Relaxed crystal structures

YNi3Be2 (P6/mmm), relaxed in r2SCAN:
{"group": "P6/mmm", "cell": {"a": 4.978, "c": 3.4}, "sites": [["Y", "1a", 0, 0, 0], ["Be", "2c", "1/3", "2/3", 0], ["Ni", "3g", 0.5, 0, 0.5]]}

Y2Ni8Be9 (R-3m), relaxed in r2SCAN:
{"group": "R-3m", "cell": {"a": 8.048, "c": 11.017}, "sites": [["Y", "6c", 0, 0, 0.3482], ["Ni", "6c", 0, 0, 0.1004], ["Be", "9d", 0.5, 0, 0.5], ["Be", "18f", 0.2772, 0, 0], ["Ni", "18h", 0.5066, 0.4934, 0.1482]]}

Y2Ni9Be8 (R-3m), relaxed in r2SCAN:
{"group": "R-3m", "cell": {"a": 8.224, "c": 10.843}, "sites": [["Y", "6c", 0, 0, 0.3502], ["Be", "6c", 0, 0, 0.1017], ["Ni", "9d", 0.5, 0, 0.5], ["Be", "18f", 0.2831, 0, 0], ["Ni", "18h", 0.5043, 0.4957, 0.1547]]}

Y3Ni11B4 (P6/mmm), relaxed in r2SCAN:
{"group": "P6/mmm", "cell": {"a": 4.94, "c": 10.017}, "sites": [["Y", "1a", 0, 0, 0], ["Y", "2e", 0, 0, 0.3378], ["Ni", "2c", "1/3", "2/3", 0], ["Ni", "6i", 0.5, 0, 0.2008], ["Ni", "3g", 0.5, 0, 0.5], ["B", "4h", "1/3", "2/3", 0.3463]]}

YNi4Be4 (I4/mmm), relaxed in r2SCAN:
{"group": "I4/mmm", "cell": {"a": 3.67, "c": 15.029}, "sites": [["Y", "2a", 0, 0, 0], ["Ni", "4e", 0, 0, 0.4192], ["Ni", "4e", 0, 0, 0.2522], ["Be", "8g", 0, 0.5, 0.1645]]}

YNi4Si2 (P42/mnm), relaxed in r2SCAN:
{"group": "P4_2/mnm", "cell": {"a": 7.17, "c": 3.602}, "sites": [["Y", "2b", 0, 0, 0.5], ["Ni", "8i", 0.0833, 0.3382, 0], ["Si", "4g", 0.2231, 0.7769, 0]]}

YNi4B (Imma), relaxed in r2SCAN:
{"group": "Imma", "cell": {"a": 4.881, "b": 6.842, "c": 8.672}, "sites": [["Y", "4e", 0, 0.25, 0.5162], ["Ni", "4a", 0, 0, 0], ["Ni", "8g", 0.25, 0.057, 0.25], ["Ni", "4e", 0, 0.25, 0.8143], ["B", "4e", 0, 0.25, 0.1389]]}

YNi4Be (P6/mmm), relaxed in PBEsol:
{"group": "P6/mmm", "cell": {"a": 4.864, "c": 7.302}, "sites": [["Y", "1a", 0, 0, 0], ["Y", "1b", 0, 0, 0.5], ["Ni", "2c", "1/3", "2/3", 0], ["Ni", "6i", 0.5, 0, 0.2684], ["Be", "2d", "1/3", "2/3", 0.5]]}

YNi3B (Imma), relaxed in r2SCAN:
{"group": "Imma", "cell": {"a": 4.82, "b": 6.92, "c": 8.086}, "sites": [["Y", "4e", 0, 0.25, 0.5658], ["Ni", "4a", 0, 0, 0], ["Ni", "8g", 0.25, 0.0687, 0.25], ["B", "4e", 0, 0.25, 0.1296]]}

Y3Ni7Be2 (R-3m), relaxed in PBEsol:
{"group": "R-3m", "cell": {"a": 4.979, "c": 22.391}, "sites": [["Y", "3a", 0, 0, 0], ["Y", "6c", 0, 0, 0.1407], ["Ni", "3b", 0, 0, 0.5], ["Be", "6c", 0, 0, 0.3328], ["Ni", "18h", 0.1677, 0.8323, 0.2576]]}
